Relaxed crystal structures

CaMn2F10 (C2), relaxed in HSE06:
{"group": "C2", "cell": {"a": 8.92, "b": 6.576, "c": 7.296, "beta": 114.95}, "sites": [["Ca", "2a", 0, 0, 0], ["Mn", "4c", 0.0018, 0.4695, 0.2523], ["F", "2a", 0, 0.4073, 0], ["F", "2b", 0, 0.5225, 0.5], ["F", "4c", 0.0157, 0.2009, 0.7337], ["F", "4c", 0.0109, 0.7355, 0.2071], ["F", "4c", 0.2136, 0.4529, 0.3621], ["F", "4c", 0.2228, 0.4887, 0.8676]]}

K2MnF6 (P63mc), relaxed in HSE06:
{"group": "P6_3mc", "cell": {"a": 5.772, "c": 9.433}, "sites": [["K", "2a", 0, 0, 0], ["K", "2b", "1/3", "2/3", 0.2236], ["Mn", "2b", "1/3", "2/3", 0.8386], ["F", "6c", 0.183, 0.817, 0.7326], ["F", "6c", 0.4794, 0.5206, 0.9504]]}

Rb2NaMnF6 (I4/mmm), relaxed in HSE06:
{"group": "I4/mmm", "cell": {"a": 5.932, "c": 8.801}, "sites": [["Rb", "4d", 0, 0.5, 0.25], ["Na", "2a", 0, 0, 0], ["Mn", "2b", 0, 0, 0.5], ["F", "4e", 0, 0, 0.2602], ["F", "8h", 0.2778, 0.2778, 0]]}

Cs3MnF7 (P4/mbm), relaxed in HSE06:
{"group": "P4/mbm", "cell": {"a": 8.5, "c": 6.259}, "sites": [["Cs", "2a", 0, 0, 0], ["Cs", "4h", 0.194, 0.694, 0.5], ["Mn", "2d", 0, 0.5, 0], ["F", "2b", 0, 0, 0.5], ["F", "4g", 0.1501, 0.6501, 0], ["F", "8k", 0.3946, 0.8946, 0.2057]]}

Cs3MnF7 (P4/mbm), relaxed in HSEsol:
{"group": "P4/mbm", "cell": {"a": 8.305, "c": 6.151}, "sites": [["Cs", "2a", 0, 0, 0], ["Cs", "4h", 0.1922, 0.6922, 0.5], ["Mn", "2d", 0, 0.5, 0], ["F", "2b", 0, 0, 0.5], ["F", "4g", 0.1524, 0.6524, 0], ["F", "8k", 0.393, 0.893, 0.2078]]}

MnCrF5 (C2/c), relaxed in HSE06:
{"group": "C2/c", "cell": {"a": 8.627, "b": 6.33, "c": 7.42, "beta": 115.49}, "sites": [["Mn", "4e", 0, 0.4701, 0.25], ["Cr", "4a", 0, 0, 0], ["F", "4e", 0, 0.0812, 0.25], ["F", "8f", 0.0156, 0.2971, 0.969], ["F", "8f", 0.2409, 0.0286, 0.6259]]}

NaMnF4 (P21/c), relaxed in HSE06:
{"group": "P2_1/c", "cell": {"a": 5.792, "b": 4.929, "c": 5.831, "beta": 108.75}, "sites": [["Na", "2a", 0, 0, 0], ["Mn", "2d", 0.5, 0, 0.5], ["F", "4e", 0.198, 0.1515, 0.3869], ["F", "4e", 0.3789, 0.7353, 0.6599]]}

KMnF4 (P4/mmm), relaxed in HSE06:
{"group": "P4/mmm", "cell": {"a": 3.942, "c": 6.174}, "sites": [["K", "1a", 0, 0, 0], ["Mn", "1d", 0.5, 0.5, 0.5], ["F", "2e", 0, 0.5, 0.5], ["F", "2h", 0.5, 0.5, 0.2067]]}

Rb2MnF6 (P63mc), relaxed in HSE06:
{"group": "P6_3mc", "cell": {"a": 6.001, "c": 9.814}, "sites": [["Rb", "2a", 0, 0, 0], ["Rb", "2b", "1/3", "2/3", 0.2251], ["Mn", "2b", "1/3", "2/3", 0.8419], ["F", "6c", 0.189, 0.811, 0.7394], ["F", "6c", 0.4741, 0.5259, 0.9495]]}

Rb3MnF7 (P4/mbm), relaxed in HSE06:
{"group": "P4/mbm", "cell": {"a": 8.132, "c": 5.925}, "sites": [["Rb", "2a", 0, 0, 0], ["Rb", "4h", 0.1926, 0.6926, 0.5], ["Mn", "2d", 0, 0.5, 0], ["F", "2b", 0, 0, 0.5], ["F", "4g", 0.1566, 0.6566, 0], ["F", "8k", 0.3906, 0.8906, 0.2178]]}

LiMnVF6 (P42nm), relaxed in HSE06:
{"group": "P4_2nm", "cell": {"a": 4.747, "c": 9.402}, "sites": [["Li", "2a", 0, 0, 0], ["Mn", "2a", 0, 0, 0.3341], ["V", "2a", 0, 0, 0.6682], ["F", "4c", 0.189, 0.189, 0.826], ["F", "4c", 0.1949, 0.1949, 0.5138], ["F", "4c", 0.2129, 0.2129, 0.1661]]}

MnSnF6 (R-3), relaxed in HSE06:
{"group": "R-3", "cell": {"a": 5.636, "c": 14.126}, "sites": [["Mn", "3a", 0, 0, 0], ["Sn", "3b", 0, 0, 0.5], ["F", "18f", 0.0124, 0.4411, 0.2471]]}

K3Mn2F7 (I4/mmm), relaxed in HSE06:
{"group": "I4/mmm", "cell": {"a": 4.206, "c": 21.639}, "sites": [["K", "2a", 0, 0, 0], ["K", "4e", 0, 0, 0.1855], ["Mn", "4e", 0, 0, 0.4021], ["F", "2b", 0, 0, 0.5], ["F", "4e", 0, 0, 0.3054], ["F", "8g", 0, 0.5, 0.0963]]}

MnAlF5 (Cmcm), relaxed in HSE06:
{"group": "Cmcm", "cell": {"a": 3.598, "b": 9.906, "c": 9.588}, "sites": [["Mn", "4a", 0, 0, 0], ["Al", "4c", 0, 0.2935, 0.25], ["F", "4c", 0, 0.8056, 0.25], ["F", "8f", 0, 0.1689, 0.118], ["F", "8f", 0, 0.4256, 0.1154]]}
